Relaxed structures from a DFT study of an adlayer of CH3C on Al-terminated Al3Ti(110)

They can include metastable forms and reference structures, such as a clean host or a free molecule. Learned potentials proposed many of the starting structures, and made any amorphous part.

A slab (Al66C2H3Ti18), relaxed in rev-vdW-DF2 with the first 48 atoms held:
89
Lattice="10.842 0 0 -2.7105 12.9145 0 0 0 25" pbc="T T F"
Al 1.355 2.152 6
Al 4.066 2.152 6
Al 6.776 2.152 6
Al 9.487 2.152 6
Al -1.355 6.457 6
Al 1.355 6.457 6
Al 4.066 6.457 6
Al 6.776 6.457 6
Al -1.355 10.762 6
Al 1.355 10.762 6
Al 4.066 10.762 6
Al 6.776 10.762 6
Al 0 0 7.355
Ti 2.711 0 7.355
Al 5.421 0 7.355
Ti 8.132 0 7.355
Ti 0 4.305 7.355
Al 2.71 4.305 7.355
Ti 5.421 4.305 7.355
Al 8.132 4.305 7.355
Al 0 8.61 7.355
Ti 2.711 8.61 7.355
Al 5.421 8.61 7.355
Ti 8.131 8.61 7.355
Al 1.355 2.152 8.71
Al 4.066 2.152 8.71
Al 6.776 2.152 8.71
Al 9.487 2.152 8.71
Al -1.355 6.457 8.71
Al 1.355 6.457 8.71
Al 4.066 6.457 8.71
Al 6.776 6.457 8.71
Al -1.355 10.762 8.71
Al 1.355 10.762 8.71
Al 4.066 10.762 8.71
Al 6.776 10.762 8.71
Ti 0 0 10.066
Al 2.711 0 10.066
Ti 5.421 0 10.066
Al 8.132 0 10.066
Al 0 4.305 10.066
Ti 2.71 4.305 10.066
Al 5.421 4.305 10.066
Ti 8.132 4.305 10.066
Ti 0 8.61 10.066
Al 2.711 8.61 10.066
Ti 5.421 8.61 10.066
Al 8.131 8.61 10.066
Al 1.356 2.152 11.406
Al 4.064 2.156 11.406
Al 6.776 2.156 11.406
Al 9.489 2.154 11.407
Al 1.358 6.458 11.4
Al 4.063 6.459 11.399
Al 6.778 6.456 11.431
Al 9.485 6.456 11.431
Al -1.355 10.779 11.405
Al 1.351 10.755 11.415
Al 4.07 10.755 11.416
Al 6.777 10.78 11.405
Ti 2.713 0.012 12.78
Ti 8.13 0.018 12.79
Ti 0.002 4.316 12.781
Ti 5.42 4.315 12.78
Ti 2.71 8.62 12.776
Al 8.132 4.275 12.89
Al 0.029 8.656 12.898
Al 5.392 8.657 12.901
Al 0.002 0.021 12.96
Al 5.42 0.029 12.973
Al 2.711 4.312 12.956
Ti 8.132 8.533 12.954
Al 1.361 2.161 14.063
Al 4.061 2.166 14.064
Al 6.769 2.167 14.067
Al 9.495 2.162 14.069
Al -1.267 6.295 14.146
Al 6.688 6.295 14.147
Al 1.384 6.485 14.052
Al 4.036 6.485 14.051
Al -1.348 10.8 14.061
Al 1.358 10.795 14.073
Al 4.065 10.794 14.075
Al 6.768 10.8 14.062
C 8.131 7.539 14.767
C 8.131 8.019 16.216
H 7.242 8.643 16.423
H 9.011 8.656 16.42
H 8.138 7.204 16.961

A slab (Al66C2H3Ti18), relaxed in rev-vdW-DF2 with the first 48 atoms held:
89
Lattice="10.842 0 0 -2.7105 12.9145 0 0 0 25" pbc="T T F"
Al 1.355 2.152 6
Al 4.066 2.152 6
Al 6.776 2.152 6
Al 9.487 2.152 6
Al -1.355 6.457 6
Al 1.355 6.457 6
Al 4.066 6.457 6
Al 6.776 6.457 6
Al -1.355 10.762 6
Al 1.355 10.762 6
Al 4.066 10.762 6
Al 6.776 10.762 6
Al 0 0 7.355
Ti 2.711 0 7.355
Al 5.421 0 7.355
Ti 8.132 0 7.355
Ti 0 4.305 7.355
Al 2.71 4.305 7.355
Ti 5.421 4.305 7.355
Al 8.132 4.305 7.355
Al 0 8.61 7.355
Ti 2.711 8.61 7.355
Al 5.421 8.61 7.355
Ti 8.131 8.61 7.355
Al 1.355 2.152 8.71
Al 4.066 2.152 8.71
Al 6.776 2.152 8.71
Al 9.487 2.152 8.71
Al -1.355 6.457 8.71
Al 1.355 6.457 8.71
Al 4.066 6.457 8.71
Al 6.776 6.457 8.71
Al -1.355 10.762 8.71
Al 1.355 10.762 8.71
Al 4.066 10.762 8.71
Al 6.776 10.762 8.71
Ti 0 0 10.066
Al 2.711 0 10.066
Ti 5.421 0 10.066
Al 8.132 0 10.066
Al 0 4.305 10.066
Ti 2.71 4.305 10.066
Al 5.421 4.305 10.066
Ti 8.132 4.305 10.066
Ti 0 8.61 10.066
Al 2.711 8.61 10.066
Ti 5.421 8.61 10.066
Al 8.131 8.61 10.066
Al 1.352 2.164 11.397
Al 4.06 2.172 11.38
Al 6.786 2.151 11.401
Al 9.495 2.15 11.412
Al 6.779 6.45 11.41
Al -1.351 6.456 11.408
Al 1.365 6.458 11.407
Al 4.075 6.465 11.407
Al 1.35 10.743 11.381
Al -1.359 10.754 11.399
Al 4.077 10.762 11.402
Al 6.782 10.764 11.412
Ti 8.182 0.001 12.774
Ti -0.002 4.323 12.773
Ti 5.422 4.277 12.791
Ti 2.714 8.635 12.794
Ti 8.128 8.594 12.773
Ti 2.792 0.001 12.869
Al 5.554 0 12.854
Al -0.015 8.573 12.949
Al 2.697 4.346 12.95
Al 8.134 4.32 12.957
Al 5.426 8.593 12.962
Al -2.679 12.912 12.991
Al 1.329 2.227 14.046
Al -1.382 10.687 14.048
Al 4.06 2.173 14.051
Al 6.824 2.179 14.052
Al 9.5 2.155 14.059
Al 1.351 6.477 14.068
Al 4.063 6.45 14.067
Al 6.767 6.451 14.065
Al 9.477 6.453 14.069
Al 1.352 10.743 14.053
Al 4.114 10.738 14.052
Al 6.787 10.757 14.061
C 4.088 0.001 14.395
C 4.445 0.002 15.886
H 5.531 0.015 16.088
H 3.999 0.873 16.407
H 1.313 12.031 16.404

A slab (Al66C8H12Ti18), relaxed in rev-vdW-DF2 with the first 48 atoms held:
104
Lattice="10.842 0 0 -2.7105 12.9145 0 0 0 25" pbc="T T F"
Al 1.355 2.152 6
Al 4.066 2.152 6
Al 6.776 2.152 6
Al 9.487 2.152 6
Al -1.355 6.457 6
Al 1.355 6.457 6
Al 4.066 6.457 6
Al 6.776 6.457 6
Al -1.355 10.762 6
Al 1.355 10.762 6
Al 4.066 10.762 6
Al 6.776 10.762 6
Al 0 0 7.355
Ti 2.711 0 7.355
Al 5.421 0 7.355
Ti 8.132 0 7.355
Ti 0 4.305 7.355
Al 2.71 4.305 7.355
Ti 5.421 4.305 7.355
Al 8.132 4.305 7.355
Al 0 8.61 7.355
Ti 2.711 8.61 7.355
Al 5.421 8.61 7.355
Ti 8.131 8.61 7.355
Al 1.355 2.152 8.71
Al 4.066 2.152 8.71
Al 6.776 2.152 8.71
Al 9.487 2.152 8.71
Al -1.355 6.457 8.71
Al 1.355 6.457 8.71
Al 4.066 6.457 8.71
Al 6.776 6.457 8.71
Al -1.355 10.762 8.71
Al 1.355 10.762 8.71
Al 4.066 10.762 8.71
Al 6.776 10.762 8.71
Ti 0 0 10.066
Al 2.711 0 10.066
Ti 5.421 0 10.066
Al 8.132 0 10.066
Al 0 4.305 10.066
Ti 2.71 4.305 10.066
Al 5.421 4.305 10.066
Ti 8.132 4.305 10.066
Ti 0 8.61 10.066
Al 2.711 8.61 10.066
Ti 5.421 8.61 10.066
Al 8.131 8.61 10.066
Al 1.351 2.154 11.437
Al 4.07 2.153 11.438
Al 6.778 2.17 11.396
Al 9.485 2.169 11.394
Al 1.359 6.457 11.425
Al 4.061 6.456 11.423
Al 6.784 6.457 11.423
Al 9.478 6.457 11.425
Al -1.358 10.759 11.403
Al 1.358 10.76 11.403
Al 4.064 10.777 11.447
Al 6.778 10.777 11.447
Ti -0.005 4.324 12.771
Al 2.71 4.307 12.81
Ti 5.425 4.328 12.774
Al 0.001 8.719 12.823
Al 5.42 8.681 12.815
Al -0.001 0.04 12.868
Al 5.421 0.04 12.871
Al 8.13 4.274 12.862
Ti 2.71 0.117 12.961
Ti 2.712 8.529 12.963
Ti 8.131 8.538 12.951
Ti 5.419 12.854 12.951
Al 6.799 2.166 14.062
Al 9.461 2.166 14.062
Al -1.317 6.289 14.131
Al 1.303 6.274 14.148
Al 4.113 6.283 14.144
Al 6.74 6.295 14.132
Al -1.331 10.826 14.076
Al 1.331 10.826 14.077
Al 1.244 2.345 14.175
Al 4.176 2.344 14.177
Al 3.973 10.676 14.169
Al 6.87 10.672 14.171
C 2.71 1.172 14.8
C 2.701 7.52 14.8
C 8.139 7.559 14.789
C 5.425 11.884 14.803
C 2.707 0.623 16.225
C 2.701 8.032 16.236
C 8.142 8.035 16.236
C 5.421 12.398 16.238
H 7.245 0.119 16.428
H 9.016 0.121 16.431
H 3.599 8.648 16.438
H 1.829 8.687 16.422
H 9.012 8.689 16.431
H -0.89 12.899 16.405
H 0.881 12.896 16.407
H 7.243 8.643 16.455
H 2.708 1.407 17.002
H 2.679 7.233 16.997
H 8.171 7.22 16.98
H 5.421 11.599 17

A slab (Al66C8H12Ti18), relaxed in rev-vdW-DF2 with the first 48 atoms held:
104
Lattice="10.842 0 0 -2.7105 12.9145 0 0 0 25" pbc="T T F"
Al 1.355 2.152 6
Al 4.066 2.152 6
Al 6.776 2.152 6
Al 9.487 2.152 6
Al -1.355 6.457 6
Al 1.355 6.457 6
Al 4.066 6.457 6
Al 6.776 6.457 6
Al -1.355 10.762 6
Al 1.355 10.762 6
Al 4.066 10.762 6
Al 6.776 10.762 6
Al 0 0 7.355
Ti 2.711 0 7.355
Al 5.421 0 7.355
Ti 8.132 0 7.355
Ti 0 4.305 7.355
Al 2.71 4.305 7.355
Ti 5.421 4.305 7.355
Al 8.132 4.305 7.355
Al 0 8.61 7.355
Ti 2.711 8.61 7.355
Al 5.421 8.61 7.355
Ti 8.131 8.61 7.355
Al 1.355 2.152 8.71
Al 4.066 2.152 8.71
Al 6.776 2.152 8.71
Al 9.487 2.152 8.71
Al -1.355 6.457 8.71
Al 1.355 6.457 8.71
Al 4.066 6.457 8.71
Al 6.776 6.457 8.71
Al -1.355 10.762 8.71
Al 1.355 10.762 8.71
Al 4.066 10.762 8.71
Al 6.776 10.762 8.71
Ti 0 0 10.066
Al 2.711 0 10.066
Ti 5.421 0 10.066
Al 8.132 0 10.066
Al 0 4.305 10.066
Ti 2.71 4.305 10.066
Al 5.421 4.305 10.066
Ti 8.132 4.305 10.066
Ti 0 8.61 10.066
Al 2.711 8.61 10.066
Ti 5.421 8.61 10.066
Al 8.131 8.61 10.066
Al 4.066 2.135 11.437
Al 1.35 2.159 11.442
Al 6.774 2.157 11.399
Al 9.478 2.172 11.402
Al -1.356 6.458 11.376
Al 1.357 6.454 11.43
Al 6.773 6.46 11.43
Al -1.348 10.742 11.402
Al 1.356 10.757 11.4
Al 4.064 10.78 11.436
Al 6.78 10.755 11.443
Al 4.065 6.458 11.462
Ti -0.012 4.309 12.764
Al 2.697 4.293 12.809
Al 5.43 8.621 12.81
Ti 8.139 8.606 12.764
Al 5.419 0 12.857
Al 10.84 0 12.882
Ti 2.705 0.093 12.947
Al 8.157 4.255 12.883
Al -0.03 8.659 12.883
Ti 5.421 12.822 12.947
Ti 5.426 4.379 12.954
Ti 2.701 8.535 12.954
Al 9.484 6.458 14.019
Al 6.804 2.123 14.062
Al 9.452 2.122 14.068
Al 4.157 2.259 14.149
Al 3.968 10.655 14.147
Al -1.326 10.791 14.068
Al 1.322 10.791 14.063
Al 1.236 2.329 14.18
Al 1.243 6.247 14.161
Al 4.063 6.456 14.165
Al 6.883 6.668 14.161
Al 6.889 10.586 14.181
C 2.67 1.113 14.794
C 5.569 5.338 14.816
C 2.559 7.576 14.816
C 5.455 11.802 14.794
C 2.659 0.581 16.223
C 5.462 12.334 16.223
C 5.641 4.838 16.252
C 2.491 8.077 16.252
H 9.075 0.033 16.411
H 7.305 0.081 16.407
H 6.576 4.267 16.418
H 1.562 8.655 16.418
H 0.815 12.832 16.41
H -0.955 12.882 16.41
H 4.811 4.141 16.476
H 3.327 8.769 16.474
H 2.68 1.372 16.993
H 5.612 5.64 17.01
H 2.516 7.276 17.01
H 5.439 11.543 16.993

A slab (Al66C8H12Ti18), relaxed in rev-vdW-DF2 with the first 48 atoms held:
104
Lattice="10.842 0 0 -2.7105 12.9145 0 0 0 25" pbc="T T F"
Al 1.355 2.152 6
Al 4.066 2.152 6
Al 6.776 2.152 6
Al 9.487 2.152 6
Al -1.355 6.457 6
Al 1.355 6.457 6
Al 4.066 6.457 6
Al 6.776 6.457 6
Al -1.355 10.762 6
Al 1.355 10.762 6
Al 4.066 10.762 6
Al 6.776 10.762 6
Al 0 0 7.355
Ti 2.711 0 7.355
Al 5.421 0 7.355
Ti 8.132 0 7.355
Ti 0 4.305 7.355
Al 2.71 4.305 7.355
Ti 5.421 4.305 7.355
Al 8.132 4.305 7.355
Al 0 8.61 7.355
Ti 2.711 8.61 7.355
Al 5.421 8.61 7.355
Ti 8.131 8.61 7.355
Al 1.355 2.152 8.71
Al 4.066 2.152 8.71
Al 6.776 2.152 8.71
Al 9.487 2.152 8.71
Al -1.355 6.457 8.71
Al 1.355 6.457 8.71
Al 4.066 6.457 8.71
Al 6.776 6.457 8.71
Al -1.355 10.762 8.71
Al 1.355 10.762 8.71
Al 4.066 10.762 8.71
Al 6.776 10.762 8.71
Ti 0 0 10.066
Al 2.711 0 10.066
Ti 5.421 0 10.066
Al 8.132 0 10.066
Al 0 4.305 10.066
Ti 2.71 4.305 10.066
Al 5.421 4.305 10.066
Ti 8.132 4.305 10.066
Ti 0 8.61 10.066
Al 2.711 8.61 10.066
Ti 5.421 8.61 10.066
Al 8.131 8.61 10.066
Al 4.058 2.155 11.424
Al 6.776 2.152 11.378
Al 9.494 2.15 11.424
Al 4.063 6.431 11.399
Al -1.353 6.471 11.44
Al 1.355 6.457 11.397
Al 6.778 6.455 11.446
Al 1.353 10.749 11.44
Al -1.355 10.762 11.397
Al 4.064 10.764 11.446
Al 6.779 10.788 11.399
Al 1.355 2.152 11.469
Ti 8.122 0.007 12.774
Al 2.732 4.349 12.841
Ti 5.43 4.298 12.774
Al 8.113 4.326 12.846
Al 0 8.61 12.847
Al 2.729 12.894 12.846
Al 8.11 12.87 12.841
Ti 8.129 8.529 12.946
Al 5.421 8.61 12.876
Ti 2.714 8.69 12.946
Ti 2.716 0.067 12.953
Ti -0.005 4.238 12.953
Al 6.776 2.152 14.028
Al 9.398 1.954 14.147
Al 4.155 2.351 14.147
Al 1.383 6.487 14.06
Al 4.048 6.479 14.065
Al -1.383 10.732 14.06
Al 6.794 10.741 14.065
Al 1.355 2.152 14.164
Al 6.678 6.3 14.182
Al -1.269 6.352 14.151
Al 1.269 10.867 14.152
Al 4.164 10.919 14.183
C 2.842 1.008 14.814
C -0.131 3.297 14.814
C 8.109 7.53 14.797
C 2.733 9.689 14.797
C 8.095 8.056 16.228
C 2.746 9.163 16.228
C 2.918 0.539 16.261
C -0.206 3.766 16.261
H 1.871 8.513 16.421
H 3.641 8.537 16.412
H 7.2 8.681 16.412
H 8.97 8.707 16.421
H 3.87 0.007 16.453
H 9.684 4.299 16.453
H 0.602 4.487 16.484
H -0.601 12.732 16.485
H 2.85 1.353 17.003
H -0.139 2.952 17.003
H 8.104 7.263 16.996
H 2.739 9.956 16.996

A slab (Al66C8H12Ti18), relaxed in rev-vdW-DF2 with the first 48 atoms held:
104
Lattice="10.842 0 0 -2.7105 12.9145 0 0 0 25" pbc="T T F"
Al 1.355 2.152 6
Al 4.066 2.152 6
Al 6.776 2.152 6
Al 9.487 2.152 6
Al -1.355 6.457 6
Al 1.355 6.457 6
Al 4.066 6.457 6
Al 6.776 6.457 6
Al -1.355 10.762 6
Al 1.355 10.762 6
Al 4.066 10.762 6
Al 6.776 10.762 6
Al 0 0 7.355
Ti 2.711 0 7.355
Al 5.421 0 7.355
Ti 8.132 0 7.355
Ti 0 4.305 7.355
Al 2.71 4.305 7.355
Ti 5.421 4.305 7.355
Al 8.132 4.305 7.355
Al 0 8.61 7.355
Ti 2.711 8.61 7.355
Al 5.421 8.61 7.355
Ti 8.131 8.61 7.355
Al 1.355 2.152 8.71
Al 4.066 2.152 8.71
Al 6.776 2.152 8.71
Al 9.487 2.152 8.71
Al -1.355 6.457 8.71
Al 1.355 6.457 8.71
Al 4.066 6.457 8.71
Al 6.776 6.457 8.71
Al -1.355 10.762 8.71
Al 1.355 10.762 8.71
Al 4.066 10.762 8.71
Al 6.776 10.762 8.71
Ti 0 0 10.066
Al 2.711 0 10.066
Ti 5.421 0 10.066
Al 8.132 0 10.066
Al 0 4.305 10.066
Ti 2.71 4.305 10.066
Al 5.421 4.305 10.066
Ti 8.132 4.305 10.066
Ti 0 8.61 10.066
Al 2.711 8.61 10.066
Ti 5.421 8.61 10.066
Al 8.131 8.61 10.066
Al 6.774 2.147 11.399
Al 1.351 2.174 11.434
Al 4.065 2.17 11.395
Al 9.495 2.15 11.44
Al 4.057 6.448 11.427
Al -1.359 6.474 11.425
Al 1.361 6.473 11.426
Al 6.787 6.452 11.429
Al -1.349 10.775 11.437
Al 1.353 10.775 11.439
Al 4.064 10.777 11.403
Al 6.783 10.781 11.405
Ti 8.133 0.033 12.776
Al 10.825 0.053 12.846
Al 2.729 4.318 12.827
Ti 5.424 4.337 12.77
Al 8.113 4.329 12.832
Al 0.002 8.687 12.807
Al 5.421 8.763 12.834
Al 5.451 0.082 12.895
Ti 2.715 8.558 12.941
Ti 8.132 8.563 12.948
Ti 0 4.253 12.952
Ti 0.002 12.871 12.951
Al 1.428 2.06 14.145
Al 4.102 2.219 14.064
Al 6.743 2.214 14.07
Al 4.111 6.299 14.142
Al 6.736 6.303 14.147
Al -1.321 6.365 14.128
Al 1.318 6.373 14.124
Al -1.43 10.689 14.148
Al 4.095 10.861 14.077
Al 6.747 10.86 14.085
Al 9.397 2.016 14.174
Al 1.445 10.678 14.15
C -0.03 3.275 14.798
C 2.757 7.601 14.786
C 8.09 7.599 14.794
C 0.016 11.931 14.791
C -0.032 3.751 16.247
C 2.781 8.084 16.23
C 8.077 8.091 16.234
C 0.024 12.385 16.244
H 3.612 0.114 16.447
H 3.663 8.727 16.411
H 7.192 8.73 16.42
H 8.962 8.722 16.447
H 1.842 0.085 16.471
H 0.843 4.397 16.454
H 9.914 4.368 16.458
H 1.893 8.707 16.454
H -0.017 2.936 16.99
H 2.805 7.273 16.978
H 8.063 7.285 16.987
H 0.046 11.561 16.978

A slab (Al66C12H18Ti18), relaxed in rev-vdW-DF2 with the first 48 atoms held:
114
Lattice="10.842 0 0 -2.7105 12.9145 0 0 0 25" pbc="T T F"
Al 1.355 2.152 6
Al 4.066 2.152 6
Al 6.776 2.152 6
Al 9.487 2.152 6
Al -1.355 6.457 6
Al 1.355 6.457 6
Al 4.066 6.457 6
Al 6.776 6.457 6
Al -1.355 10.762 6
Al 1.355 10.762 6
Al 4.066 10.762 6
Al 6.776 10.762 6
Al 0 0 7.355
Ti 2.711 0 7.355
Al 5.421 0 7.355
Ti 8.132 0 7.355
Ti 0 4.305 7.355
Al 2.71 4.305 7.355
Ti 5.421 4.305 7.355
Al 8.132 4.305 7.355
Al 0 8.61 7.355
Ti 2.711 8.61 7.355
Al 5.421 8.61 7.355
Ti 8.131 8.61 7.355
Al 1.355 2.152 8.71
Al 4.066 2.152 8.71
Al 6.776 2.152 8.71
Al 9.487 2.152 8.71
Al -1.355 6.457 8.71
Al 1.355 6.457 8.71
Al 4.066 6.457 8.71
Al 6.776 6.457 8.71
Al -1.355 10.762 8.71
Al 1.355 10.762 8.71
Al 4.066 10.762 8.71
Al 6.776 10.762 8.71
Ti 0 0 10.066
Al 2.711 0 10.066
Ti 5.421 0 10.066
Al 8.132 0 10.066
Al 0 4.305 10.066
Ti 2.71 4.305 10.066
Al 5.421 4.305 10.066
Ti 8.132 4.305 10.066
Ti 0 8.61 10.066
Al 2.711 8.61 10.066
Ti 5.421 8.61 10.066
Al 8.131 8.61 10.066
Al 1.351 2.165 11.429
Al 4.071 2.166 11.429
Al 6.772 2.165 11.429
Al 9.492 2.166 11.429
Al 1.36 6.471 11.429
Al 4.061 6.47 11.429
Al 6.782 6.471 11.429
Al 9.482 6.47 11.429
Al -1.35 10.775 11.429
Al 1.351 10.775 11.429
Al 4.071 10.775 11.429
Al 6.772 10.775 11.429
Al 0 0.091 12.792
Al 5.421 0.091 12.792
Al 2.711 4.396 12.792
Al 8.132 4.396 12.792
Al 0 8.701 12.792
Al 5.421 8.7 12.792
Ti 0.001 4.266 12.944
Ti 5.422 4.266 12.944
Ti 2.711 8.571 12.944
Ti 8.132 8.571 12.944
Ti 0.001 12.876 12.944
Ti 5.422 12.876 12.944
Al 1.395 2.078 14.144
Al 4.026 2.079 14.144
Al 6.816 2.078 14.145
Al 9.447 2.079 14.144
Al -1.315 6.383 14.144
Al 1.315 6.384 14.144
Al 4.105 6.383 14.145
Al 6.736 6.383 14.144
Al -1.396 10.688 14.144
Al 1.395 10.688 14.144
Al 4.026 10.688 14.144
Al 6.816 10.688 14.145
C 0 3.34 14.81
C 5.421 3.34 14.81
C 2.71 7.645 14.81
C 8.13 7.645 14.81
C 5.42 11.95 14.81
C -0.001 11.95 14.81
C 0.005 3.809 16.257
C 5.425 3.81 16.257
C 2.713 8.114 16.257
C 8.136 8.114 16.257
C 0.002 12.419 16.257
C 5.423 12.419 16.257
H 1.827 0.135 16.471
H 3.599 0.137 16.466
H 7.248 0.135 16.471
H 9.019 0.138 16.466
H -0.882 4.438 16.472
H 0.89 4.444 16.464
H 4.542 4.444 16.471
H 6.313 4.44 16.466
H -1.822 8.75 16.464
H 1.829 8.747 16.47
H 3.6 8.745 16.467
H 7.249 8.743 16.473
H 0.011 2.992 16.999
H 5.426 2.993 17
H 2.714 7.297 16.999
H 8.142 7.297 16.999
H 0.005 11.602 16.999
H 5.426 11.602 17

A slab (Al66C12H18Ti18), relaxed in rev-vdW-DF2 with the first 48 atoms held:
114
Lattice="10.842 0 0 -2.7105 12.9145 0 0 0 25" pbc="T T F"
Al 1.355 2.152 6
Al 4.066 2.152 6
Al 6.776 2.152 6
Al 9.487 2.152 6
Al -1.355 6.457 6
Al 1.355 6.457 6
Al 4.066 6.457 6
Al 6.776 6.457 6
Al -1.355 10.762 6
Al 1.355 10.762 6
Al 4.066 10.762 6
Al 6.776 10.762 6
Al 0 0 7.355
Ti 2.711 0 7.355
Al 5.421 0 7.355
Ti 8.132 0 7.355
Ti 0 4.305 7.355
Al 2.71 4.305 7.355
Ti 5.421 4.305 7.355
Al 8.132 4.305 7.355
Al 0 8.61 7.355
Ti 2.711 8.61 7.355
Al 5.421 8.61 7.355
Ti 8.131 8.61 7.355
Al 1.355 2.152 8.71
Al 4.066 2.152 8.71
Al 6.776 2.152 8.71
Al 9.487 2.152 8.71
Al -1.355 6.457 8.71
Al 1.355 6.457 8.71
Al 4.066 6.457 8.71
Al 6.776 6.457 8.71
Al -1.355 10.762 8.71
Al 1.355 10.762 8.71
Al 4.066 10.762 8.71
Al 6.776 10.762 8.71
Ti 0 0 10.066
Al 2.711 0 10.066
Ti 5.421 0 10.066
Al 8.132 0 10.066
Al 0 4.305 10.066
Ti 2.71 4.305 10.066
Al 5.421 4.305 10.066
Ti 8.132 4.305 10.066
Ti 0 8.61 10.066
Al 2.711 8.61 10.066
Ti 5.421 8.61 10.066
Al 8.131 8.61 10.066
Al 4.064 2.141 11.43
Al 6.776 2.152 11.387
Al 9.49 2.164 11.429
Al 6.774 6.446 11.43
Al -1.355 6.457 11.386
Al 1.358 6.468 11.429
Al -1.358 10.751 11.429
Al 1.355 10.762 11.387
Al 4.068 10.773 11.43
Al 1.356 2.152 11.474
Al 4.066 6.457 11.474
Al 6.776 10.762 11.474
Al 0 0 12.798
Al 2.711 4.305 12.798
Al 5.421 8.61 12.798
Al 5.421 0 12.851
Ti 2.723 0.07 12.937
Ti -0.012 4.235 12.937
Al 8.132 4.304 12.85
Ti 5.434 4.375 12.938
Ti 2.698 8.54 12.937
Al 0 8.61 12.85
Ti 8.144 8.68 12.937
Ti 5.408 12.845 12.937
Al 6.776 2.152 14.04
Al -1.355 6.457 14.039
Al 1.355 10.762 14.04
Al 9.384 2.017 14.14
Al 4.168 2.288 14.142
Al 1.253 6.321 14.141
Al 6.878 6.593 14.142
Al 3.964 10.626 14.142
Al -1.253 10.898 14.14
Al 1.355 2.152 14.196
Al 4.066 6.457 14.195
Al 6.776 10.762 14.196
C 2.819 1.005 14.825
C -0.109 3.299 14.824
C 5.53 5.31 14.824
C 2.601 7.604 14.824
C 8.241 9.615 14.824
C 5.312 11.909 14.824
C 2.912 0.503 16.257
C -0.204 3.8 16.257
C 5.625 4.809 16.257
C 2.505 8.106 16.257
C 8.337 9.115 16.257
C 5.218 12.412 16.257
H 7.012 0.104 16.402
H 6.546 4.212 16.405
H 9.719 4.403 16.404
H -1.582 8.519 16.406
H 1.586 8.709 16.402
H 1.123 12.819 16.406
H 8.78 0.163 16.504
H 4.78 4.136 16.502
H 0.644 4.467 16.505
H 7.494 8.441 16.503
H 3.353 8.774 16.505
H -0.644 12.744 16.501
H 2.919 1.305 17.016
H -0.219 2.996 17.014
H 5.631 5.612 17.015
H 2.491 7.303 17.014
H 8.343 9.918 17.015
H 5.201 11.61 17.015

A slab (Al66C12H18Ti18), relaxed in rev-vdW-DF2 with the first 48 atoms held:
114
Lattice="10.842 0 0 -2.7105 12.9145 0 0 0 25" pbc="T T F"
Al 1.355 2.152 6
Al 4.066 2.152 6
Al 6.776 2.152 6
Al 9.487 2.152 6
Al -1.355 6.457 6
Al 1.355 6.457 6
Al 4.066 6.457 6
Al 6.776 6.457 6
Al -1.355 10.762 6
Al 1.355 10.762 6
Al 4.066 10.762 6
Al 6.776 10.762 6
Al 0 0 7.355
Ti 2.711 0 7.355
Al 5.421 0 7.355
Ti 8.132 0 7.355
Ti 0 4.305 7.355
Al 2.71 4.305 7.355
Ti 5.421 4.305 7.355
Al 8.132 4.305 7.355
Al 0 8.61 7.355
Ti 2.711 8.61 7.355
Al 5.421 8.61 7.355
Ti 8.131 8.61 7.355
Al 1.355 2.152 8.71
Al 4.066 2.152 8.71
Al 6.776 2.152 8.71
Al 9.487 2.152 8.71
Al -1.355 6.457 8.71
Al 1.355 6.457 8.71
Al 4.066 6.457 8.71
Al 6.776 6.457 8.71
Al -1.355 10.762 8.71
Al 1.355 10.762 8.71
Al 4.066 10.762 8.71
Al 6.776 10.762 8.71
Ti 0 0 10.066
Al 2.711 0 10.066
Ti 5.421 0 10.066
Al 8.132 0 10.066
Al 0 4.305 10.066
Ti 2.71 4.305 10.066
Al 5.421 4.305 10.066
Ti 8.132 4.305 10.066
Ti 0 8.61 10.066
Al 2.711 8.61 10.066
Ti 5.421 8.61 10.066
Al 8.131 8.61 10.066
Al 6.767 2.165 11.414
Al 9.496 2.166 11.412
Al -1.356 6.473 11.423
Al 1.364 6.461 11.426
Al 4.059 6.461 11.428
Al 6.778 6.472 11.424
Al -1.355 10.765 11.403
Al 1.355 10.765 11.405
Al 4.065 10.779 11.444
Al 6.778 10.778 11.444
Al 1.353 2.156 11.463
Al 4.069 2.157 11.465
Al 0.009 0.007 12.812
Al 5.413 0.001 12.815
Al 2.711 4.344 12.777
Al 8.133 4.419 12.773
Al 0.003 8.742 12.832
Al 5.418 8.707 12.81
Ti -0.016 4.269 12.936
Ti 5.441 4.274 12.94
Ti 2.713 8.558 12.943
Ti 8.13 8.569 12.935
Ti 5.421 12.856 12.93
Ti 2.712 0.089 12.964
Al 6.825 1.988 14.111
Al 9.439 1.99 14.112
Al -1.319 6.385 14.133
Al 1.305 6.368 14.13
Al 4.114 6.38 14.134
Al 6.745 6.388 14.139
Al -1.327 10.822 14.081
Al 1.33 10.819 14.083
Al 1.324 2.203 14.177
Al 4.101 2.206 14.178
Al 3.973 10.685 14.174
Al 6.871 10.686 14.174
C -0.156 3.359 14.818
C 5.583 3.36 14.818
C 2.7 7.619 14.8
C 8.137 7.667 14.795
C 5.424 11.877 14.813
C 2.714 1.015 14.877
C 2.686 8.097 16.244
C 8.152 8.127 16.244
C 5.421 12.389 16.248
C 2.714 0.51 16.308
C -0.241 3.82 16.263
C 5.676 3.818 16.264
H 7.248 0.116 16.443
H 9.02 0.107 16.45
H 6.617 4.377 16.441
H 9.67 4.396 16.438
H 1.812 8.749 16.432
H -1.815 8.778 16.438
H 0.594 4.504 16.514
H 4.852 4.515 16.516
H 3.582 8.71 16.467
H 7.256 8.738 16.473
H -0.884 12.792 16.506
H 0.886 12.782 16.502
H -0.228 3 17.002
H 5.649 2.997 17.002
H 2.656 7.283 16.99
H 8.183 7.308 16.983
H 5.414 11.59 17.011
H 2.72 1.311 17.068
